Relaxed point defects in Al4PS2Br5 (Cmc21)

Each is one defect in a periodic cell, named by the atoms that it adds and removes. Nearby atoms may have rearranged, and its site needn't be the most stable one. Unless it was free, the lattice is the bulk crystal's, which may come from another functional.

One Br vacancy (Al16Br19P4S8, charge +1), relaxed in r2SCAN+rVV10:
47
Lattice="7.9647 6.6327 -6.1661 7.9647 -6.6327 -6.1661 -7.9647 6.6327 -6.1661" pbc="T T T"
Br 6.091 5.454 -15.301
Br 3.887 8.611 -15.244
Al 8.051 4.472 -14.818
Br 14.321 0.735 -12.461
P 0.056 4.517 -12.374
S 9.929 1.069 -12.336
S 6.084 1.161 -12.31
Br 8.131 4.325 -12.337
Br 3.912 4.549 -12.265
S 1.881 7.641 -12.313
Br 0.077 10.902 -12.349
Br 6.009 7.802 -12.203
Al 8.03 2.066 -11.605
Al -0.002 8.673 -11.587
Al 2.033 5.484 -11.508
Br -0.377 2.397 -9.374
S 9.915 -1.132 -9.264
P 8.013 2.132 -9.256
S -1.922 5.684 -9.254
Br 1.99 -1.114 -9.22
S 6.032 -1.087 -9.246
Br 4.091 2.006 -9.249
Br 6.041 5.345 -9.232
S 1.9 5.477 -9.214
Br 3.885 8.595 -9.213
Br -3.89 8.729 -9.161
P 0.038 8.808 -9.245
Al 8.002 4.418 -8.665
Al 7.971 -2.034 -8.569
Al 9.922 1.017 -8.458
Al 6.017 1.109 -8.538
Al -0.07 4.625 -8.489
Al 1.97 7.68 -8.482
Al -1.956 7.851 -8.446
Br 1.877 1.209 -6.196
S 5.966 1.181 -6.191
P -0.032 4.495 -6.154
Br -3.893 4.732 -6.168
Br 3.858 4.552 -6.13
Br 4.623 -2.621 -5.822
Al 6.724 -3.896 -5.451
Al -0.033 2.2 -5.543
Al 6.208 -0.89 -5.367
Al 1.967 5.522 -5.418
Al -1.978 5.602 -5.406
Br 0.042 2.323 -3.063
Br 1.921 -1.086 -2.989

One Br vacancy (Al16Br19P4S8, charge -1), relaxed in r2SCAN+rVV10:
47
Lattice="7.9647 6.6327 -6.1661 7.9647 -6.6327 -6.1661 -7.9647 6.6327 -6.1661" pbc="T T T"
Br 5.955 5.439 -15.268
Al 7.916 4.455 -14.817
Br 14.339 1.002 -12.297
S 6.055 1.139 -12.333
S 9.889 1.124 -12.333
Br 8.048 4.333 -12.336
P 0.028 4.354 -12.318
Br 3.832 4.648 -12.282
S 1.899 7.76 -12.327
Br 6.011 7.855 -12.215
Al 0.72 1.622 -12.039
Al 7.975 2.072 -11.593
Al 1.872 5.543 -11.597
Al -0.04 8.658 -11.6
Br 1.823 -1.088 -9.255
Br 5.945 5.401 -9.25
S -1.903 5.551 -9.271
S 1.905 5.576 -9.265
S 6.055 -1.071 -9.238
S 9.877 -1.049 -9.242
Br 4.067 1.988 -9.217
Br 11.804 2.069 -9.206
P 7.947 2.173 -9.242
Br 0.009 2.359 -9.154
Br 3.832 8.718 -9.165
P -0.023 8.802 -9.249
Br -3.909 8.629 -9.125
Al 7.874 4.453 -8.617
Al 5.989 1.087 -8.471
Al 9.91 1.113 -8.47
Al 0.004 4.552 -8.53
Al -1.964 7.7 -8.488
Al 1.937 7.723 -8.488
Al 7.972 -2.016 -8.435
S 6.012 1.066 -6.162
Br 7.812 4.287 -6.151
P -0.012 4.541 -6.167
Br 4.112 -2.028 -6.103
Br 3.828 4.623 -6.103
Br -3.889 4.729 -6.096
Br 1.907 1.162 -6.035
Al -0.009 2.256 -5.592
Al 6.09 -1.157 -5.438
Al -1.947 5.601 -5.377
Al 1.933 5.587 -5.383
Br -0.022 2.376 -3.111
Br 1.813 -1.059 -2.864

One Br vacancy (Al40Br49P10S20, atomic moments summing to 0.4 μB), relaxed in r2SCAN+rVV10:
119
Lattice="0 -13.2653 6.1661 15.9294 0 0 7.9647 6.6327 12.3322" pbc="T T T"
Al 6.006 -1.077 0.769
Al 9.918 -1.079 0.773
Br 12.05 -4.657 3.146
Br 3.853 -4.588 3.127
P 15.916 -4.5 3.094
Br 7.969 -4.315 3.099
Br 1.83 -1.12 3.083
S 6.041 -1.112 3.082
S 9.886 -1.105 3.088
Br 13.931 -1.215 3.198
Al 15.88 -2.206 3.684
Al 7.965 -2.053 3.821
Al 6 1.063 3.842
Al 13.965 -5.581 3.862
Al 1.958 -5.549 3.85
Al 9.923 1.07 3.855
S 6.059 -12.169 6.173
S 9.898 -12.17 6.172
Br 14.294 -12.231 6.21
Br 7.978 -8.963 6.18
P 15.957 -8.805 6.169
Br 3.836 -8.722 6.228
Br 12.097 -8.701 6.226
S 14.021 -5.565 6.173
S 1.952 -5.532 6.165
Br 6.037 -5.471 6.248
Br 15.963 -2.345 6.161
P 7.954 -2.151 6.17
Br 4.083 -2.009 6.197
Br 11.818 -2.02 6.241
S 6.029 1.094 6.158
S 9.876 1.094 6.172
Br 14.014 1.174 6.248
Br 9.879 -5.467 6.254
Br 17.858 1.155 6.259
Al 16.216 -11.138 6.749
Al 7.957 -4.439 6.786
Al 15.94 2.201 6.774
Al 7.979 -11.222 6.908
Al 14.002 -7.752 6.939
Al 1.955 -7.707 6.932
Al 15.944 -4.607 6.9
Al 5.992 -1.082 6.927
Al 9.908 -1.081 6.942
Al 7.95 2.039 6.903
S 17.867 -7.721 9.248
S 6.029 -1.117 9.243
Br 4.082 -11.288 9.272
Br 11.834 -11.273 9.288
P 7.962 -11.128 9.258
Br 15.981 -10.934 9.275
Br 6.035 -7.825 9.335
Br 9.884 -7.817 9.334
S 14.026 -7.752 9.253
Br 3.874 -4.613 9.309
Br 12.072 -4.642 9.304
P 15.936 -4.495 9.25
Br 7.959 -4.318 9.263
Br 14.007 -1.176 9.333
Br 17.85 -1.184 9.334
S 9.873 -1.093 9.256
Br 11.807 2.035 9.307
Br 20.007 1.982 9.302
P 7.944 2.138 9.253
Br 15.937 2.319 9.259
Al 7.963 -8.842 9.873
Al 15.927 -2.21 9.865
Al 7.891 4.422 9.879
Al 15.955 -8.692 9.985
Al 13.983 -5.577 10.015
Al 17.895 -5.554 10.021
Al 7.955 -2.055 9.984
Al 5.989 1.054 10.018
Al 9.906 1.083 10.022
Al 15.937 4.578 9.983
P 15.935 -8.776 12.338
S 14.011 -5.541 12.333
S 17.858 -5.534 12.338
Br 15.928 -2.333 12.344
P 7.963 -2.156 12.333
S 9.869 1.106 12.334
S 21.948 1.059 12.333
Br 7.84 4.262 12.349
P 15.926 4.483 12.335
Br 7.972 -8.962 12.352
Br 19.787 -8.652 12.365
Br 12.051 -8.64 12.41
Br 6.055 -5.464 12.426
Br 9.896 -5.477 12.42
Br 11.819 -2.007 12.382
Br 20.023 -2.047 12.398
Br 13.998 1.186 12.417
Br 17.847 1.163 12.419
Br 19.79 4.618 12.388
Br 12.033 4.676 12.389
Al 7.98 -4.439 12.954
Al 15.929 2.198 12.953
Al 13.976 -7.716 13.103
Al 17.889 -7.711 13.103
Al 15.932 -4.594 13.069
Al 9.912 -1.071 13.101
Al 21.93 -1.108 13.111
Al 7.931 2.01 13.079
S 14.012 -7.742 15.419
S 17.86 -7.739 15.419
P 15.926 -4.501 15.42
Br 7.987 -4.308 15.433
S 9.893 -1.089 15.414
S 21.974 -1.121 15.424
Br 21.896 -7.857 15.454
Br 12.033 -4.658 15.521
Br 19.806 -4.634 15.49
Br 13.994 -1.197 15.507
Br 17.847 -1.188 15.497
Br 9.8 -7.732 15.624
Al 15.925 -2.214 16.036
Al 13.972 -5.57 16.193
Al 17.889 -5.566 16.19
Al 7.978 -2.042 16.165
